Relaxed structures: CrPd8

Films of CrPd8 with (100) faces were cut to different thicknesses. Each has the bulk's composition, and bare surfaces. Indices refer to the conventional cell of the ordered crystal (I4/mmm). On the cubic axes of the simpler crystal in which Cr and Pd aren't told apart, (100) is of the type {110}. The in-plane lattice was held at the bulk's, and all atoms relaxed.

The (100) surface of CrPd8 (I4/mmm), 4.1 Å film, spin-polarized, not the ground state, relaxed in PBEsol:
9
Lattice="3.8445 0 0 0 8.1891 0 0 0 15.7891" pbc="T T F"
Pd 0 0 6.588
Pd 0 2.774 6.593
Pd 0 5.415 6.593
Pd 1.922 1.382 7.895
Cr 1.922 4.095 7.895
Pd 1.922 6.807 7.895
Pd 0 0 9.201
Pd 0 2.774 9.196
Pd 0 5.415 9.196

The (100) surface of CrPd8 (I4/mmm), 4.1 Å film, spin-polarized, not the ground state, relaxed in r2SCAN (doubtful):
9
Lattice="3.8937 0 0 0 8.2749 0 0 0 15.7891" pbc="T T F"
Pd 0 0 6.602
Pd 0 2.799 6.587
Pd 0 5.476 6.587
Pd 1.947 1.391 7.895
Cr 1.947 4.137 7.895
Pd 1.947 6.884 7.895
Pd 0 0 9.187
Pd 0 2.799 9.202
Pd 0 5.476 9.202

The (100) surface of CrPd8 (I4/mmm), 8.2 Å film, spin-polarized, not the ground state, relaxed in PBEsol:
18
Lattice="3.8445 0 0 0 8.1891 0 0 0 19.8836" pbc="T T F"
Pd 0 0 6.615
Pd 0 2.775 6.585
Pd 0 5.414 6.585
Pd 1.922 1.395 7.867
Cr 1.922 4.095 7.868
Pd 1.922 6.795 7.867
Pd 0 2.75 9.228
Pd 0 5.44 9.228
Pd 0 0 9.307
Pd 1.922 4.095 10.576
Pd 1.922 1.345 10.656
Pd 1.922 6.844 10.656
Cr 0 0 12.016
Pd 0 2.7 12.017
Pd 0 5.489 12.017
Pd 1.922 1.32 13.299
Pd 1.922 4.095 13.269
Pd 1.922 6.87 13.299

The (100) surface of CrPd8 (I4/mmm), 12.3 Å film, spin-polarized, not the ground state, relaxed in PBEsol:
27
Lattice="3.8445 0 0 0 8.1891 0 0 0 23.9781" pbc="T T F"
Pd 0 0 6.608
Pd 0 2.777 6.59
Pd 0 5.412 6.59
Pd 1.922 1.395 7.865
Cr 1.922 4.095 7.869
Pd 1.922 6.794 7.865
Pd 0 2.748 9.238
Pd 0 5.441 9.238
Pd 0 0 9.301
Pd 1.922 4.095 10.597
Pd 1.922 1.338 10.652
Pd 1.922 6.851 10.652
Cr 0 0 11.989
Pd 0 2.703 11.989
Pd 0 5.486 11.989
Pd 1.922 1.338 13.326
Pd 1.922 6.851 13.326
Pd 1.922 4.095 13.381
Pd 0 0 14.677
Pd 0 2.748 14.741
Pd 0 5.441 14.741
Pd 1.922 1.395 16.114
Cr 1.922 4.095 16.109
Pd 1.922 6.794 16.114
Pd 0 0 17.37
Pd 0 2.777 17.389
Pd 0 5.412 17.389

The (100) surface of CrPd8 (I4/mmm), 12.3 Å film, spin-polarized, not the ground state, relaxed in r2SCAN:
27
Lattice="3.8937 0 0 0 8.2749 0 0 0 23.9781" pbc="T T F"
Pd 0 2.796 6.538
Pd 0 5.479 6.538
Pd 0 0 6.561
Pd 1.947 1.394 7.826
Cr 1.947 4.137 7.81
Pd 1.947 6.881 7.826
Pd 0 2.773 9.215
Pd 0 5.502 9.215
Pd 0 0 9.274
Pd 1.947 1.362 10.631
Pd 1.947 4.137 10.591
Pd 1.947 6.913 10.631
Cr 0 0 11.989
Pd 0 2.741 11.989
Pd 0 5.534 11.989
Pd 1.947 1.362 13.347
Pd 1.947 6.913 13.347
Pd 1.947 4.137 13.387
Pd 0 0 14.704
Pd 0 2.773 14.764
Pd 0 5.502 14.764
Pd 1.947 1.394 16.153
Cr 1.947 4.137 16.168
Pd 1.947 6.881 16.153
Pd 0 0 17.417
Pd 0 2.796 17.44
Pd 0 5.479 17.44

The (100) surface of CrPd8 (I4/mmm), 16.4 Å film, spin-polarized, not the ground state, relaxed in PBEsol:
36
Lattice="3.8445 0 0 0 8.1891 0 0 0 28.0727" pbc="T T F"
Pd 0 0 6.61
Pd 0 2.775 6.59
Pd 0 5.414 6.59
Pd 1.922 1.394 7.868
Cr 1.922 4.095 7.868
Pd 1.922 6.795 7.868
Pd 0 2.749 9.235
Pd 0 5.44 9.235
Pd 0 0 9.305
Pd 1.922 4.095 10.595
Pd 1.922 1.338 10.655
Pd 1.922 6.851 10.655
Cr 0 0 11.986
Pd 0 2.702 11.986
Pd 0 5.487 11.986
Pd 1.922 1.34 13.335
Pd 1.922 6.85 13.335
Pd 1.922 4.095 13.38
Pd 0 0 14.692
Pd 0 2.755 14.738
Pd 0 5.434 14.738
Pd 1.922 1.393 16.087
Cr 1.922 4.095 16.086
Pd 1.922 6.796 16.087
Pd 0 2.757 17.417
Pd 0 5.432 17.417
Pd 0 0 17.478
Pd 1.922 1.346 18.838
Pd 1.922 4.095 18.768
Pd 1.922 6.843 18.838
Cr 0 0 20.205
Pd 0 2.7 20.205
Pd 0 5.489 20.205
Pd 1.922 1.319 21.482
Pd 1.922 4.095 21.462
Pd 1.922 6.87 21.482

The (100) surface of CrPd8 (I4/mmm), 16.4 Å film, spin-polarized, not the ground state, relaxed in r2SCAN:
36
Lattice="3.8937 0 0 0 8.2749 0 0 0 28.0727" pbc="T T F"
Pd 0 0 6.543
Pd 0 2.794 6.518
Pd 0 5.48 6.518
Pd 1.947 1.395 7.807
Cr 1.947 4.137 7.787
Pd 1.947 6.88 7.807
Pd 0 2.773 9.195
Pd 0 5.502 9.195
Pd 0 0 9.256
Pd 1.947 1.361 10.612
Pd 1.947 4.137 10.573
Pd 1.947 6.914 10.612
Cr 0 0 11.968
Pd 0 2.738 11.966
Pd 0 5.537 11.966
Pd 1.947 1.364 13.333
Pd 1.947 6.911 13.333
Pd 1.947 4.137 13.375
Pd 0 0 14.697
Pd 0 2.773 14.74
Pd 0 5.502 14.74
Pd 1.947 1.399 16.107
Cr 1.947 4.137 16.105
Pd 1.947 6.876 16.107
Pd 0 0 17.499
Pd 0 2.776 17.461
Pd 0 5.499 17.461
Pd 1.947 4.137 18.816
Pd 1.947 1.365 18.878
Pd 1.947 6.91 18.878
Cr 0 0 20.286
Pd 0 2.743 20.265
Pd 0 5.532 20.265
Pd 1.947 4.137 21.529
Pd 1.947 1.343 21.555
Pd 1.947 6.932 21.555
